Relaxed surfaces of SrSO4NaBF4 (Pmmn)

Miller indices refer to the conventional cell with roughly a = 7.2 Å, b = 7.2 Å, c = 6.3 Å. A slab's termination, or an adsorbate's site, needn't be the most stable one. Unless it was free, the lattice is the bulk crystal's, which may come from another functional.

A (100) slab (4 B, 16 F, 4 Na, 16 O, 4 S and 4 Sr atoms), relaxed in r2SCAN:
48
Lattice="6.2926 0 0 0 7.135 0 0 0 28.498" pbc="T T F"
F 4.677 5.351 7.748
O 4.749 1.784 7.79
F 2.87 4.225 8.631
F 2.87 6.477 8.631
B 3.716 5.351 8.713
O 0.273 0.594 8.916
Sr 2.533 1.784 8.926
S 5.668 1.784 8.938
O 0.273 2.973 8.916
Na 0.407 5.351 9.132
F 4.346 5.351 9.988
O 4.833 1.784 10.176
F 1.773 1.784 11.343
O 1.522 5.351 11.26
O 6.052 4.158 12.449
Sr 3.8 5.351 12.437
O 6.052 6.544 12.449
F 3.385 0.652 12.507
B 2.561 1.784 12.495
Na 5.709 1.784 12.474
F 3.385 2.915 12.507
S 0.64 5.351 12.46
F 1.735 1.784 13.617
O 1.519 5.351 13.656
O 4.773 1.784 14.842
F 4.558 5.351 14.881
O 0.241 0.591 16.049
S 5.652 1.784 16.038
O 0.241 2.977 16.049
F 2.907 4.22 15.991
Na 0.583 5.351 16.024
B 3.732 5.351 16.003
F 2.907 6.483 15.991
Sr 2.493 1.784 16.061
O 4.771 1.784 17.238
F 4.52 5.351 17.155
O 1.459 5.351 18.322
F 1.946 1.784 18.51
Na 5.886 1.784 19.366
O 6.019 4.162 19.582
S 0.624 5.351 19.561
Sr 3.76 5.351 19.572
O 6.019 6.541 19.582
B 2.576 1.784 19.785
F 3.422 0.658 19.867
F 3.422 2.91 19.867
O 1.543 5.351 20.708
F 1.616 1.784 20.75

A (010) slab (4 B, 16 F, 4 Na, 16 O, 4 S and 4 Sr atoms), relaxed in r2SCAN:
48
Lattice="6.2926 0 0 0 7.1346 0 0 0 28.4898" pbc="T T F"
F 2.737 5.351 7.728
O 5.99 1.784 7.76
F 4.472 4.216 8.711
F 4.472 6.486 8.711
B 3.642 5.351 8.757
O 1.466 0.589 8.95
S 0.574 1.784 8.945
Sr 3.752 1.784 8.878
O 1.466 2.979 8.95
Na 0.658 5.351 9.031
F 2.946 5.351 9.992
O 5.988 1.784 10.145
F 3.363 1.784 11.323
O 0.227 5.351 11.284
Sr 2.492 5.351 12.449
F 1.739 0.647 12.467
B 2.545 1.784 12.461
Na 5.685 1.784 12.477
F 1.739 2.921 12.467
O 4.766 4.153 12.487
S 5.645 5.351 12.484
O 4.766 6.549 12.487
F 3.38 1.784 13.587
O 0.246 5.351 13.667
O 6.047 1.784 14.823
F 2.913 5.351 14.903
O 1.527 0.586 16.003
S 0.647 1.784 16.006
Sr 3.801 1.784 16.041
O 1.527 2.981 16.003
F 4.554 4.214 16.023
Na 0.607 5.351 16.013
B 3.747 5.351 16.028
F 4.554 6.488 16.023
O 6.065 1.784 17.206
F 2.93 5.351 17.167
O 0.305 5.351 18.345
F 3.347 1.784 18.497
Na 5.634 1.784 19.459
O 4.826 4.156 19.54
S 5.719 5.351 19.544
O 4.826 6.546 19.54
Sr 2.541 5.351 19.612
B 2.65 1.784 19.733
F 1.82 0.648 19.779
F 1.82 2.919 19.779
O 0.302 5.351 20.73
F 3.555 1.784 20.762

A (110) slab (6 B, 24 F, 6 Na, 24 O, 6 S and 6 Sr atoms), relaxed in r2SCAN:
72
Lattice="6.2926 0 0 0 10.0901 0 0 0 32.2296" pbc="T T F"
O 1.531 0.755 7.777
O 5.941 9.284 7.767
Sr 3.727 10.047 8.625
S 0.572 10.082 8.601
O 6.004 0.896 9.423
O 1.393 9.203 9.495
F 3.38 1.899 10.079
F 4.497 8.26 10.185
F 1.599 3.347 10.295
F 2.811 6.707 10.287
B 2.559 2.641 10.954
B 3.693 7.455 11.015
Na 0.687 7.627 11.177
Na 5.875 2.351 11.253
F 3.431 3.474 11.684
F 4.559 6.649 11.776
F 1.934 1.739 11.856
F 2.975 8.304 11.897
O 4.789 0.85 12.759
O 6.041 4.181 12.769
O 1.479 5.907 12.78
O 0.257 9.255 12.766
S 5.672 0.009 13.614
S 0.615 5.036 13.618
Sr 3.775 5.032 13.566
Sr 2.518 10.089 13.578
O 0.266 0.865 14.437
O 1.511 4.195 14.455
O 6.012 5.859 14.466
O 4.796 9.259 14.466
F 2.911 1.717 15.324
F 4.539 3.323 15.314
F 3.378 6.777 15.301
F 1.742 8.377 15.308
Na 0.597 2.546 16.112
B 3.739 2.519 16.122
Na 5.695 7.544 16.118
B 2.554 7.572 16.107
F 4.551 1.714 16.921
F 2.915 3.313 16.928
F 1.753 6.767 16.916
F 3.381 8.374 16.906
O 1.497 0.831 17.764
O 0.281 4.231 17.764
O 4.782 5.896 17.775
O 6.027 9.226 17.792
S 5.677 5.054 18.611
S 0.62 10.081 18.616
Sr 3.774 0.002 18.652
Sr 2.518 5.058 18.663
O 4.814 4.184 19.449
O 6.035 0.836 19.463
O 0.251 5.909 19.461
O 1.504 9.241 19.47
F 3.318 1.787 20.332
F 4.358 8.352 20.374
F 1.733 3.442 20.453
F 2.862 6.617 20.545
Na 0.418 7.74 20.976
Na 5.606 2.464 21.053
B 2.599 2.636 21.214
B 3.734 7.45 21.276
F 3.481 3.383 21.943
F 4.694 6.744 21.935
F 1.796 1.831 22.044
F 2.913 8.192 22.151
O 4.9 0.887 22.735
O 0.289 9.195 22.806
Sr 2.566 0.044 23.605
S 5.721 0.008 23.628
O 0.352 0.806 24.463
O 4.761 9.336 24.453

A (120) slab (8 B, 32 F, 8 Na, 32 O, 8 S and 8 Sr atoms), relaxed in r2SCAN:
96
Lattice="6.2926 0 0 0 15.9536 0 0 0 28.7032" pbc="T T F"
F 3.559 8.494 7.687
O 6.143 0.545 7.785
F 1.562 9.592 8.101
O 1.738 1.947 8.487
B 2.58 8.811 8.603
Sr 3.913 0.788 8.894
S 0.75 0.922 8.896
Na 5.754 8.57 9.001
F 1.961 7.621 9.111
F 2.815 13.02 9.249
O 0.234 5.07 9.346
O 1.545 15.696 9.364
F 4.57 14.457 9.619
F 3.227 9.45 9.7
O 4.753 6.65 9.898
O 6.159 1.414 9.992
B 3.724 13.464 10.169
Sr 2.474 5.548 10.347
S 5.65 5.572 10.416
Na 0.728 13.623 10.4
F 4.55 12.432 10.633
O 4.758 4.497 10.933
O 6.02 9.861 10.879
F 3.439 1.894 11.04
F 3.034 14.027 11.274
F 1.803 3.42 11.547
O 0.23 6.106 11.495
O 1.454 11.491 11.453
Sr 3.739 10.391 11.91
B 2.602 2.395 12.05
S 0.589 10.397 11.965
Na 5.74 2.43 12.054
O 0.25 14.578 12.436
F 1.788 1.376 12.54
F 2.885 6.669 12.535
O 1.477 9.331 12.493
O 4.781 0.228 12.974
F 4.519 8.208 12.992
O 5.977 10.903 13.024
F 3.422 2.887 13.072
B 3.722 7.199 13.528
Sr 2.507 15.084 13.482
S 5.661 15.111 13.507
Na 0.591 7.199 13.567
F 4.538 6.193 14.05
O 4.784 14.036 14.04
O 6.037 3.504 14.134
F 3.383 11.424 14.16
F 2.91 7.72 14.543
O 0.255 15.64 14.569
O 1.509 5.108 14.663
F 1.755 12.951 14.653
Na 5.702 11.945 15.136
S 0.632 4.034 15.196
Sr 3.785 4.061 15.221
B 2.57 11.946 15.175
F 2.871 0.304 15.631
O 1.511 2.963 15.729
O 0.316 8.242 15.679
F 1.773 10.937 15.712
F 4.505 1.815 16.163
O 4.815 9.814 16.21
F 3.408 12.475 16.168
O 6.043 4.566 16.267
Na 0.552 0.761 16.649
B 3.69 0.796 16.653
S 5.704 8.747 16.738
Sr 2.553 8.754 16.793
O 4.839 7.653 17.25
O 6.062 13.039 17.209
F 4.489 15.724 17.156
F 3.258 5.118 17.429
F 2.854 1.297 17.663
O 0.273 9.284 17.824
O 1.535 14.647 17.77
F 1.743 6.713 18.07
Na 5.565 5.521 18.303
S 0.643 13.572 18.287
Sr 3.818 13.597 18.357
B 2.569 5.68 18.535
O 0.134 1.777 18.711
O 1.539 12.495 18.805
F 3.065 9.694 19.004
F 1.723 4.687 19.084
O 4.748 3.448 19.34
O 6.059 14.074 19.358
F 3.478 6.125 19.454
F 4.331 11.523 19.592
Na 0.539 10.574 19.702
S 5.542 2.269 19.807
Sr 2.379 2.403 19.809
B 3.713 10.333 20.1
O 4.554 1.244 20.217
F 4.731 9.553 20.602
O 0.15 2.646 20.919
F 2.733 10.651 21.016
